Relaxed surfaces of BaY2O2 (I4/mmm)

Miller indices refer to the conventional cell with roughly a = 4.0 Å, c = 18.2 Å. A slab's termination, or an adsorbate's site, needn't be the most stable one. Unless it was free, the lattice is the bulk crystal's, which may come from another functional.

A (001) slab (2 Ba, 4 O and 4 Y atoms), relaxed in r2SCAN+rVV10 with the first 5 atoms held:
10
Lattice="3.9612 0 0 0 3.9612 0 0 0 30.5727" pbc="T T F"
Ba 0 0 13.512
Y 1.981 1.981 17.061
O 1.981 0 18.092
O 0 1.981 18.092
Y 0 0 19.124
Y 0 0 7.962
O 1.981 0 8.923
O 0 1.981 8.923
Y 1.981 1.981 10.019
Ba 1.981 1.981 22.627

A (107) slab (6 Ba, 12 O and 12 Y atoms), relaxed in r2SCAN+rVV10 with the first 13 atoms held:
30
Lattice="3.9612 0 0 -1.9806 16.6173 0 0 0 29.4482" pbc="T T F"
Ba 1.981 10.007 12.267
Y 0 3.094 12.582
O 0 0.873 12.813
O 0 15.837 13.905
Y 0 13.616 14.136
Ba 1.981 6.703 14.451
Y 1.981 16.406 14.766
O 1.981 14.185 14.997
O 0 12.532 16.089
Y 0 10.311 16.32
Ba 1.981 3.398 16.635
Y 1.981 13.101 16.95
O 1.981 10.88 17.181
Ba 0 0.237 8.026
O 1.981 5.869 9.616
Y 1.981 3.656 9.808
Ba 1.981 13.396 9.985
Y 0 6.379 10.343
O 0 4.203 10.63
O 1.981 2.563 11.738
Y 1.981 0.312 11.94
O 0 9.275 18.331
Y 0 7.017 18.401
Ba 0 16.54 18.826
Y 1.981 9.793 19.115
O 1.981 7.58 19.324
O 0 5.923 20.379
Y 0 3.691 20.508
Y 1.981 6.378 21.167
O 1.981 4.201 21.275

A (105) slab (12 Ba, 24 O and 24 Y atoms), relaxed in r2SCAN+rVV10:
60
Lattice="3.9612 0 0 0 26.9806 0 0 0 31.9393" pbc="T T F"
Ba 0 0.221 8.052
O 1.981 6.107 8.707
O 0 19.499 8.731
Y 1.981 3.95 9.236
Y 0 17.377 9.252
Y 0 6.726 9.353
Y 1.981 20.141 9.376
O 1.981 17.988 9.93
O 0 4.614 9.962
Ba 1.981 10.783 10.522
Ba 0 24.062 10.635
O 1.981 3.178 11.31
O 0 16.581 11.291
Y 1.981 0.99 11.846
Y 0 14.414 11.93
Y 0 3.843 12.075
Y 1.981 17.279 12.092
O 0 1.687 12.627
O 1.981 15.132 12.651
Ba 1.981 7.742 13.172
Ba 0 21.115 13.263
O 1.981 0.204 13.945
O 0 13.725 14.02
Y 0 11.547 14.529
Y 1.981 25.032 14.537
Y 0 0.905 14.709
Y 1.981 14.401 14.78
O 1.981 12.238 15.309
O 0 25.731 15.299
Ba 1.981 4.802 15.935
Ba 0 18.221 16.005
O 0 10.785 16.631
O 1.981 24.273 16.64
Y 0 8.622 17.159
Y 1.981 22.119 17.23
Y 1.981 11.477 17.41
Y 0 24.972 17.403
O 1.981 9.299 17.919
O 0 22.82 17.994
Ba 1.981 1.909 18.676
Ba 0 15.282 18.768
O 0 7.892 19.288
O 1.981 21.337 19.313
Y 0 5.745 19.847
Y 1.981 19.181 19.864
Y 1.981 8.61 20.009
Y 0 22.033 20.094
O 1.981 6.443 20.648
O 0 19.845 20.629
Ba 1.981 25.942 21.304
Ba 0 12.241 21.417
O 0 5.036 22.009
O 1.981 18.41 21.977
Y 0 2.883 22.563
Y 1.981 16.297 22.586
Y 1.981 5.646 22.687
Y 0 19.073 22.703
O 1.981 3.525 23.209
O 0 16.917 23.232
Ba 1.981 22.803 23.888

A (103) slab (5 Ba, 10 O and 10 Y atoms), relaxed in r2SCAN+rVV10:
25
Lattice="3.9612 0 0 -1.9806 10.9189 0 0 0 30.755" pbc="T T F"
O 1.981 3.956 8.025
Y 0 4.718 8.498
Ba 1.981 8.867 8.8
Y 1.981 1.999 9.06
O 0 2.825 9.612
O 1.981 1.753 11.259
Y 0 2.585 11.844
Ba 1.981 6.614 12.033
Y 0 10.683 12.311
O 0 0.62 12.892
O 0 10.448 14.539
Y 0 0.395 15.11
Ba 1.981 4.452 15.378
Y 0 8.51 15.645
O 1.981 9.376 16.216
O 0 8.284 17.863
Y 1.981 9.141 18.444
Ba 1.981 2.291 18.722
Y 0 6.319 18.911
O 1.981 7.152 19.496
O 0 6.079 21.143
Y 1.981 6.906 21.695
Ba 1.981 0.037 21.955
Y 0 4.186 22.257
O 1.981 4.948 22.73
